Relaxed structures from a DFT study of the etch step (*Si)(*SiH)SiCl2 + HCl(g) → (*SiH)SiCl3 + *SiH (HCl breaking the Si-Si back bond; once the site has reacted with 1 HCl) on Si(110), with one H on each top Si atom

They can include metastable forms, forms that only their symmetry keeps from distorting, and reference structures, such as a clean host or a free molecule. Many lattices were held, and may come from another functional. Learned potentials proposed many of the starting structures, and made any amorphous part.

A slab (3 Cl, 25 H and 60 Si atoms), relaxed in r2SCAN+rVV10 with the first 24 atoms held:
88
Lattice="11.531 0 0 0 10.8715 0 0 0 25" pbc="T T F"
H 0 0.874 6
H 3.844 0.874 6
H 7.687 0.874 6
H 1.922 3.203 6
H 5.766 3.203 6
H 9.609 3.203 6
H 0 6.309 6
H 3.844 6.309 6
H 7.687 6.309 6
H 1.922 8.639 6
H 5.766 8.639 6
H 9.609 8.639 6
Si 0 0 7.214
Si 3.844 0 7.214
Si 7.687 0 7.214
Si 1.922 4.077 7.214
Si 5.766 4.077 7.214
Si 9.609 4.077 7.214
Si 0 5.436 7.214
Si 3.844 5.436 7.214
Si 7.687 5.436 7.214
Si 1.922 9.513 7.214
Si 5.766 9.513 7.214
Si 9.609 9.513 7.214
Si 0.018 1.374 9.11
Si 3.851 1.364 9.139
Si 7.671 1.368 9.121
Si 1.935 2.723 9.125
Si 9.607 2.698 9.108
Si 3.849 6.779 9.14
Si 7.675 6.789 9.118
Si 11.53 6.795 9.116
Si 1.928 8.147 9.119
Si 5.758 8.155 9.124
Si 9.602 8.154 9.125
Si 5.764 2.737 9.175
Si 0.027 0.032 11.023
Si 7.663 0.032 11.046
Si 9.603 4.043 11.018
Si 7.694 5.406 11.017
Si 11.52 5.396 10.999
Si 1.935 9.52 11.02
Si 5.751 9.529 11.03
Si 9.62 9.599 10.982
Si 3.838 0.024 11.075
Si 1.926 4.05 11.063
Si 3.847 5.404 11.062
Si 5.76 4.047 11.173
Si 11.505 6.825 12.835
Si 7.791 6.912 12.79
Si 1.925 8.088 12.872
Si 5.795 8.12 12.897
Si 9.667 8.271 12.873
Si 7.667 1.345 13.011
Si 11.525 1.353 12.969
Si 1.908 2.717 13.012
Si 9.594 2.705 12.951
Si 3.874 6.756 12.969
Si 3.804 1.294 13.081
Si 5.723 2.671 13.167
H 6.523 5.043 14.494
Si 7.882 5.672 14.719
Si 9.628 4.14 14.799
Si 11.481 5.544 14.758
Si 1.841 9.361 14.797
Si 5.789 9.399 14.834
Si 1.806 4.165 14.868
Si 9.62 9.52 14.866
Si 3.793 10.601 14.873
Si 0.019 10.835 14.862
Si 7.665 10.803 14.88
Si 3.76 5.475 14.954
Si 5.368 3.784 15.308
H 7.777 6.527 15.928
H 11.449 6.411 15.973
H 1.784 8.476 15.999
H 5.825 8.496 16.024
H 9.644 8.582 16.027
H 0.099 0.816 16.085
H 7.603 0.794 16.095
H 9.662 3.35 16.059
H 1.563 3.379 16.104
H 3.717 6.386 16.136
H 3.716 0.262 16.247
Cl 4.138 2.594 16.528
Cl 6.847 3.843 16.832
H 8.374 2.047 17.902
Cl 9.377 1.484 18.472

A slab (3 Cl, 25 H and 60 Si atoms), relaxed in r2SCAN+rVV10 with the first 24 atoms held:
88
Lattice="11.531 0 0 0 10.8715 0 0 0 25" pbc="T T F"
H 0 0.874 6
H 3.844 0.874 6
H 7.687 0.874 6
H 1.922 3.203 6
H 5.766 3.203 6
H 9.609 3.203 6
H 0 6.309 6
H 3.844 6.309 6
H 7.687 6.309 6
H 1.922 8.639 6
H 5.766 8.639 6
H 9.609 8.639 6
Si 0 0 7.214
Si 3.844 0 7.214
Si 7.687 0 7.214
Si 1.922 4.077 7.214
Si 5.766 4.077 7.214
Si 9.609 4.077 7.214
Si 0 5.436 7.214
Si 3.844 5.436 7.214
Si 7.687 5.436 7.214
Si 1.922 9.513 7.214
Si 5.766 9.513 7.214
Si 9.609 9.513 7.214
Si 0.007 1.362 9.124
Si 3.841 1.357 9.126
Si 7.685 1.357 9.126
Si 1.926 2.722 9.124
Si 5.764 2.715 9.12
Si 9.609 2.715 9.126
Si 3.841 6.792 9.145
Si 7.684 6.8 9.122
Si 11.528 6.795 9.125
Si 1.918 8.151 9.13
Si 5.76 8.15 9.124
Si 9.609 8.154 9.124
Si 0.005 0.005 11.042
Si 1.921 4.087 11.037
Si 5.767 4.079 11.03
Si 9.603 4.085 11.036
Si 7.686 5.443 11.037
Si 11.528 5.44 11.045
Si 5.752 9.506 11.041
Si 9.618 9.527 11.029
Si 3.83 10.858 11.036
Si 7.679 10.86 11.038
Si 3.849 5.433 11.08
Si 1.917 9.492 11.06
Si 3.82 1.344 12.947
Si 11.511 1.384 12.944
Si 1.914 2.72 12.935
Si 5.743 2.68 12.906
Si 9.572 2.72 12.944
Si 7.716 6.844 12.921
Si 9.639 8.185 12.947
Si 7.671 1.345 12.952
Si 0.001 6.783 12.976
Si 3.89 6.772 13.031
Si 1.938 8.13 12.994
Si 5.78 8.172 12.977
H 5.712 3.538 14.124
Si 3.827 0 14.869
Si 7.684 0.002 14.875
Si 11.521 0.032 14.851
Si 1.84 4.034 14.865
Si 9.528 4.065 14.859
Si 11.46 5.379 14.866
Si 7.836 5.667 14.924
Si 1.897 9.549 14.871
Si 5.758 9.542 14.882
Si 9.615 9.547 14.864
Si 3.494 5.679 15.115
H 6.491 5.131 15.231
H 2.769 6.763 15.849
H 1.834 3.126 16.046
H 8.199 6.637 15.991
H 3.816 0.878 16.075
H 7.696 0.889 16.077
H 11.525 0.899 16.068
H 9.514 3.214 16.086
H 11.484 6.227 16.096
H 1.85 8.745 16.126
H 5.749 8.66 16.087
H 9.647 8.687 16.083
Cl 5.588 3.175 17.032
Si 4.624 4.985 17.059
Cl 5.857 6.354 17.948
Cl 3.042 4.764 18.355

A slab (3 Cl, 25 H and 60 Si atoms), relaxed in r2SCAN+rVV10 with the first 24 atoms held:
88
Lattice="11.531 0 0 0 10.8715 0 0 0 25" pbc="T T F"
H 0 0.874 6
H 3.844 0.874 6
H 7.687 0.874 6
H 1.922 3.203 6
H 5.766 3.203 6
H 9.609 3.203 6
H 0 6.309 6
H 3.844 6.309 6
H 7.687 6.309 6
H 1.922 8.639 6
H 5.766 8.639 6
H 9.609 8.639 6
Si 0 0 7.214
Si 3.844 0 7.214
Si 7.687 0 7.214
Si 1.922 4.077 7.214
Si 5.766 4.077 7.214
Si 9.609 4.077 7.214
Si 0 5.436 7.214
Si 3.844 5.436 7.214
Si 7.687 5.436 7.214
Si 1.922 9.513 7.214
Si 5.766 9.513 7.214
Si 9.609 9.513 7.214
Si 0.018 1.377 9.108
Si 3.852 1.363 9.136
Si 7.672 1.368 9.121
Si 1.937 2.725 9.122
Si 9.607 2.699 9.109
Si 3.849 6.779 9.141
Si 7.673 6.787 9.12
Si 11.529 6.794 9.114
Si 1.928 8.145 9.118
Si 5.759 8.156 9.127
Si 9.601 8.153 9.123
Si 5.764 2.736 9.174
Si 0.026 0.031 11.021
Si 7.664 0.035 11.047
Si 9.6 4.045 11.021
Si 7.689 5.406 11.021
Si 11.521 5.393 10.996
Si 1.933 9.518 11.019
Si 5.752 9.528 11.036
Si 9.618 9.599 10.976
Si 3.838 0.02 11.069
Si 1.929 4.051 11.061
Si 3.85 5.408 11.067
Si 5.757 4.043 11.175
Si 11.508 6.825 12.828
Si 7.786 6.914 12.795
Si 1.928 8.087 12.872
Si 5.798 8.137 12.917
Si 9.668 8.263 12.86
Si 7.668 1.342 13.016
Si 11.522 1.354 12.968
Si 1.908 2.715 13.009
Si 9.591 2.707 12.956
Si 3.881 6.763 12.975
Si 3.8 1.287 13.073
Si 5.716 2.66 13.164
H 6.531 5.007 14.46
Si 7.873 5.661 14.718
Si 9.632 4.142 14.807
Si 11.482 5.55 14.753
Si 1.847 9.356 14.799
Si 9.626 9.504 14.85
Si 1.805 4.169 14.858
Si 5.802 9.415 14.866
Si 3.794 10.603 14.872
Si 0.021 10.825 14.853
Si 7.688 10.811 14.898
Si 3.762 5.476 14.958
Si 5.369 3.78 15.301
H 7.728 6.495 15.937
H 11.459 6.418 15.968
H 1.787 8.469 15.999
H 5.831 8.499 16.043
H 9.65 8.561 16.007
H 0.09 0.8 16.082
H 7.695 0.811 16.105
H 1.546 3.385 16.093
H 9.668 3.352 16.067
H 3.715 6.381 16.144
H 3.683 0.299 16.228
Cl 4.093 2.629 16.56
Cl 6.853 3.762 16.79
H 5.403 1.137 17.861
Cl 5.873 0.136 18.526

A slab (3 Cl, 25 H and 60 Si atoms), relaxed in r2SCAN+rVV10 with the first 24 atoms held:
88
Lattice="11.531 0 0 0 10.8715 0 0 0 25" pbc="T T F"
H 0 0.874 6
H 3.844 0.874 6
H 7.687 0.874 6
H 1.922 3.203 6
H 5.766 3.203 6
H 9.609 3.203 6
H 0 6.309 6
H 3.844 6.309 6
H 7.687 6.309 6
H 1.922 8.639 6
H 5.766 8.639 6
H 9.609 8.639 6
Si 0 0 7.214
Si 3.844 0 7.214
Si 7.687 0 7.214
Si 1.922 4.077 7.214
Si 5.766 4.077 7.214
Si 9.609 4.077 7.214
Si 0 5.436 7.214
Si 3.844 5.436 7.214
Si 7.687 5.436 7.214
Si 1.922 9.513 7.214
Si 5.766 9.513 7.214
Si 9.609 9.513 7.214
Si 0.019 1.375 9.109
Si 3.851 1.364 9.137
Si 7.672 1.368 9.123
Si 1.936 2.723 9.124
Si 9.608 2.698 9.11
Si 3.849 6.78 9.141
Si 7.674 6.788 9.117
Si 11.529 6.795 9.115
Si 1.927 8.146 9.119
Si 5.758 8.157 9.126
Si 9.602 8.154 9.124
Si 5.763 2.736 9.174
Si 0.024 0.035 11.025
Si 9.603 4.042 11.022
Si 7.691 5.402 11.012
Si 11.521 5.394 10.995
Si 1.932 9.521 11.02
Si 5.752 9.533 11.033
Si 9.617 9.602 10.979
Si 3.836 0.022 11.072
Si 7.664 0.038 11.053
Si 1.926 4.048 11.063
Si 3.847 5.404 11.064
Si 5.758 4.043 11.174
Si 11.509 6.823 12.827
Si 7.788 6.911 12.778
Si 1.926 8.09 12.872
Si 5.797 8.124 12.9
Si 9.668 8.263 12.86
Si 7.67 1.348 13.026
Si 11.52 1.355 12.974
Si 1.906 2.716 13.015
Si 9.593 2.716 12.966
Si 3.876 6.76 12.969
Si 3.799 1.289 13.076
Si 5.716 2.662 13.167
H 6.531 4.996 14.452
Si 7.864 5.666 14.702
Si 9.633 4.157 14.817
Si 11.486 5.559 14.759
Si 1.848 9.358 14.802
Si 5.798 9.403 14.839
Si 1.803 4.172 14.865
Si 9.622 9.496 14.856
Si 3.798 10.601 14.872
Si 0.017 10.821 14.859
Si 7.681 10.8 14.896
Si 3.759 5.481 14.955
Si 5.348 3.774 15.303
H 7.695 6.517 15.906
H 11.476 6.441 15.96
H 1.793 8.471 16.002
H 5.827 8.499 16.028
H 9.643 8.549 16.01
H 0.084 0.795 16.089
H 7.656 0.776 16.125
H 1.549 3.39 16.102
H 9.658 3.36 16.073
H 3.718 6.39 16.138
H 3.727 0.275 16.241
Cl 4.106 2.612 16.54
Cl 6.846 3.774 16.808
H 8.36 5.344 17.968
Cl 9.449 5.892 18.374

A slab (3 Cl, 25 H and 60 Si atoms), relaxed in r2SCAN+rVV10 with the first 24 atoms held:
88
Lattice="11.531 0 0 0 10.8715 0 0 0 25" pbc="T T F"
H 0 0.874 6
H 3.844 0.874 6
H 7.687 0.874 6
H 1.922 3.203 6
H 5.766 3.203 6
H 9.609 3.203 6
H 0 6.309 6
H 3.844 6.309 6
H 7.687 6.309 6
H 1.922 8.639 6
H 5.766 8.639 6
H 9.609 8.639 6
Si 0 0 7.214
Si 3.844 0 7.214
Si 7.687 0 7.214
Si 1.922 4.077 7.214
Si 5.766 4.077 7.214
Si 9.609 4.077 7.214
Si 0 5.436 7.214
Si 3.844 5.436 7.214
Si 7.687 5.436 7.214
Si 1.922 9.513 7.214
Si 5.766 9.513 7.214
Si 9.609 9.513 7.214
Si 0.018 1.376 9.109
Si 3.851 1.363 9.139
Si 7.671 1.368 9.121
Si 1.936 2.724 9.124
Si 9.608 2.698 9.108
Si -0.001 6.794 9.116
Si 3.848 6.779 9.141
Si 7.674 6.788 9.118
Si 1.928 8.147 9.12
Si 5.758 8.156 9.124
Si 9.602 8.153 9.123
Si 5.763 2.737 9.175
Si 0.025 0.033 11.023
Si 7.662 0.033 11.047
Si 9.601 4.044 11.019
Si 7.691 5.405 11.015
Si 11.52 5.394 11
Si 1.932 9.52 11.022
Si 5.749 9.529 11.032
Si 9.619 9.599 10.978
Si 3.837 0.023 11.075
Si 1.927 4.05 11.064
Si 3.848 5.405 11.064
Si 5.759 4.045 11.177
Si 11.505 6.824 12.836
Si 7.791 6.914 12.784
Si 1.925 8.087 12.874
Si 5.795 8.122 12.9
Si 9.668 8.269 12.866
Si 7.666 1.345 13.013
Si 11.522 1.355 12.97
Si 1.908 2.716 13.014
Si 9.591 2.707 12.954
Si 3.874 6.757 12.972
Si 3.803 1.292 13.082
Si 5.721 2.669 13.172
H 6.518 5.046 14.485
Si 7.875 5.675 14.713
Si 9.623 4.143 14.803
Si 11.479 5.544 14.761
Si 1.84 9.36 14.799
Si 5.792 9.402 14.839
Si 1.805 4.166 14.868
Si 9.619 9.514 14.859
Si 3.792 10.599 14.874
Si 0.015 10.832 14.86
Si 7.669 10.805 14.886
Si 3.757 5.476 14.958
Si 5.359 3.781 15.315
H 7.769 6.534 15.919
H 11.451 6.413 15.975
H 1.783 8.474 16
H 5.828 8.499 16.028
H 9.64 8.57 16.015
H 0.089 0.81 16.085
H 7.623 0.797 16.101
H 9.65 3.348 16.061
H 1.564 3.378 16.104
H 3.713 6.388 16.14
H 3.711 0.267 16.245
Cl 4.133 2.593 16.539
Cl 6.838 3.86 16.834
H 8.244 2.084 18.016
Cl 9.243 1.515 18.589

A slab (3 Cl, 25 H and 60 Si atoms), relaxed in r2SCAN+rVV10 with the first 24 atoms held:
88
Lattice="11.531 0 0 0 10.8715 0 0 0 25" pbc="T T F"
H 0 0.874 6
H 3.844 0.874 6
H 7.687 0.874 6
H 1.922 3.203 6
H 5.766 3.203 6
H 9.609 3.203 6
H 0 6.31 6
H 3.844 6.31 6
H 7.687 6.31 6
H 1.922 8.639 6
H 5.766 8.639 6
H 9.609 8.639 6
Si 0 0 7.214
Si 3.844 0 7.214
Si 7.687 0 7.214
Si 1.922 4.077 7.214
Si 5.766 4.077 7.214
Si 9.609 4.077 7.214
Si 0 5.436 7.214
Si 3.844 5.436 7.214
Si 7.687 5.436 7.214
Si 1.922 9.513 7.214
Si 5.766 9.513 7.214
Si 9.609 9.513 7.214
Si 0.008 1.364 9.123
Si 3.842 1.358 9.125
Si 7.687 1.358 9.127
Si 1.927 2.724 9.123
Si 5.765 2.715 9.122
Si 9.611 2.716 9.126
Si 3.842 6.791 9.145
Si 7.685 6.798 9.123
Si 11.53 6.795 9.126
Si 5.761 8.149 9.124
Si 1.92 8.151 9.13
Si 9.61 8.153 9.123
Si 0.006 0.005 11.038
Si 1.922 4.088 11.036
Si 5.769 4.077 11.034
Si 9.605 4.086 11.035
Si 7.687 5.442 11.039
Si 11.529 5.441 11.047
Si 5.755 9.505 11.04
Si 9.619 9.525 11.028
Si 3.833 10.857 11.035
Si 7.68 10.86 11.038
Si 3.851 5.433 11.08
Si 1.917 9.494 11.058
Si 3.824 1.342 12.945
Si 11.511 1.384 12.941
Si 1.917 2.716 12.931
Si 5.745 2.679 12.912
Si 9.573 2.721 12.942
Si 7.717 6.838 12.928
Si 9.639 8.182 12.947
Si 7.674 1.344 12.952
Si 0.004 6.782 12.979
Si 3.891 6.776 13.028
Si 1.939 8.133 12.992
Si 5.784 8.17 12.976
H 5.711 3.535 14.132
Si 11.524 0.032 14.847
Si 3.833 -0.001 14.868
Si 7.688 0.001 14.876
Si 1.841 4.03 14.859
Si 9.528 4.061 14.861
Si 11.461 5.371 14.864
Si 7.836 5.662 14.936
Si 5.763 9.541 14.88
Si 9.62 9.546 14.862
Si 1.901 9.552 14.87
Si 3.475 5.693 15.108
H 6.495 5.124 15.256
H 2.71 6.77 15.81
H 1.844 3.122 16.041
H 8.209 6.637 15.996
H 3.823 0.88 16.072
H 7.695 0.888 16.078
H 11.529 0.9 16.063
H 9.519 3.2 16.081
H 11.489 6.222 16.092
H 5.755 8.658 16.084
H 9.655 8.685 16.081
H 1.851 8.75 16.127
Cl 5.51 3.205 17.075
Si 4.569 5.026 17.077
Cl 5.814 6.391 17.955
Cl 2.97 4.842 18.357
